Relaxed structures from a DFT study of F on O's site in SiO2 (P3221)

They can include metastable forms and reference structures, such as a clean host or a free molecule. Learned potentials proposed many of the starting structures, and made any amorphous part.

A periodic cell (FO95Si48, charge -1), relaxed in HSE06:
144
Lattice="-12.2981 4.2602 0 -2.4596 -12.7805 0 7.3788 4.2602 10.8321" pbc="T T T"
Si -6.074 -10.516 0.012
Si -3.699 -6.275 0.024
Si -6.08 -1.982 0.024
Si -1.136 -1.992 0.021
O -7.091 -6.031 0.622
O -4.58 -1.746 0.579
O -7.089 2.481 0.627
O -4.627 -10.28 0.664
O -12.079 -6.1 0.685
Si -10.828 -3.2 0.667
O -11.982 2.509 0.668
O -2.342 -5.899 0.761
O -9.565 -2.048 0.849
O -12.167 -2.225 0.939
O -2.212 -11.138 1.117
O -4.701 -6.892 1.126
O -9.56 -6.708 1.067
O -9.53 1.715 1.137
O -2.148 -2.467 1.182
O -4.631 1.835 1.185
O -6.976 -2.451 1.267
Si -3.62 -10.806 1.807
Si -10.974 -6.47 1.793
Si -6.118 -6.545 1.792
Si -1.201 -6.433 1.768
Si -3.623 -2.235 1.783
Si -10.965 1.989 1.81
Si -6.099 2.032 1.814
Si -8.447 -2.323 1.941
O -11.433 -7.9 2.428
O -1.66 -7.859 2.402
O -4.155 -3.61 2.421
O -6.682 -7.891 2.462
O 0.788 -3.625 2.471
O -6.564 0.645 2.475
O -1.713 0.622 2.476
O -8.697 -3.699 2.767
O -3.473 -9.679 2.944
O -5.973 -5.419 2.934
O -3.593 -1.117 2.949
O -1.111 -5.387 3.005
O -8.418 -1.113 3.027
O 1.467 -1.148 2.96
O -6.091 3.157 2.972
O -10.835 -5.505 3.075
Si -7.612 -8.492 3.627
Si -2.547 -8.517 3.568
Si -9.949 -4.267 3.616
Si -5.059 -4.268 3.581
Si -0.155 -4.255 3.611
Si -2.658 0.005 3.624
Si -9.898 4.267 3.588
Si -7.471 0.011 3.65
O -10.905 -3.068 4.145
O -3.513 -7.417 4.24
O -1.092 -3.102 4.233
O 1.44 1.129 4.233
O -8.519 -7.338 4.28
O -5.993 -3.159 4.273
O -8.365 1.158 4.34
O -3.579 1.155 4.267
O -1.598 -9.142 4.717
O -4.091 -4.899 4.709
O 0.769 -4.865 4.788
O -6.51 -0.626 4.779
O -1.738 -0.632 4.783
O -4.216 3.647 4.77
O -8.977 3.66 4.771
O -9.228 -4.87 4.951
Si -3.608 -6.28 5.376
Si 1.303 -6.273 5.358
Si -6.057 -2.029 5.418
Si -1.172 -2.005 5.404
Si 1.324 2.248 5.388
Si -3.645 2.289 5.415
Si -8.605 -6.245 5.467
Si -8.485 2.297 5.47
O -7.123 -5.947 6.032
O -9.556 -1.778 6.044
O 0.29 -1.746 6.023
O -2.182 2.585 6.013
O -2.177 -6.054 6.07
O -4.598 -1.825 6.058
O 2.746 2.463 6.11
O -7.072 2.555 6.199
O -4.664 -6.752 6.5
O 0.294 -6.824 6.495
O 0.252 1.763 6.491
O -7.09 -2.491 6.569
O -2.14 -2.547 6.572
O 2.752 -2.442 6.585
O -4.61 1.776 6.598
O -7.081 5.949 6.651
Si -1.134 -6.565 7.187
Si -6.107 -6.492 7.154
Si -3.593 -2.305 7.221
Si -8.547 -2.243 7.209
Si 1.282 -2.228 7.197
Si -1.19 2.027 7.163
Si -6.031 2.009 7.311
Si 3.756 1.979 7.267
O -1.776 0.656 7.749
O -4.233 4.91 7.734
O 0.788 -3.618 7.838
O -1.639 -7.935 7.862
O 3.242 -7.862 7.903
O -4.112 -3.692 7.857
O -6.548 0.611 7.912
O 3.221 0.622 7.942
O -1.018 -5.445 8.338
O 3.82 -5.353 8.339
O 1.298 -1.1 8.347
O -1.063 3.118 8.338
O -6 -5.428 8.36
O -3.529 -1.186 8.362
O 3.85 3.126 8.396
O -5.897 3.075 8.515
Si 2.319 -8.518 9.049
Si -5.067 -4.289 9.01
Si -0.118 -4.287 8.992
Si -7.524 -0.001 9.04
Si -2.605 -0.003 8.978
Si -0.144 4.246 9.011
Si -5.022 4.323 9.008
Si 2.224 0.008 9.052
O -6.01 -3.141 9.624
O -1.07 5.413 9.618
O 1.364 -7.414 9.723
O -1.082 -3.209 9.674
O 3.869 -3.094 9.672
O 1.306 1.164 9.687
O -5.994 5.406 9.694
O -3.498 1.038 9.776
O -1.505 -0.674 9.961
O 0.842 -4.893 10.135
F -3.922 3.959 10.059
O -4.16 -4.905 10.188
O -6.658 -0.684 10.211
O 3.088 -0.659 10.229
O 0.757 3.648 10.208
O 5.733 3.643 10.192
Si -6.116 -2.068 10.825
Si -1.143 -2.009 10.755
Si -1.162 6.494 10.811
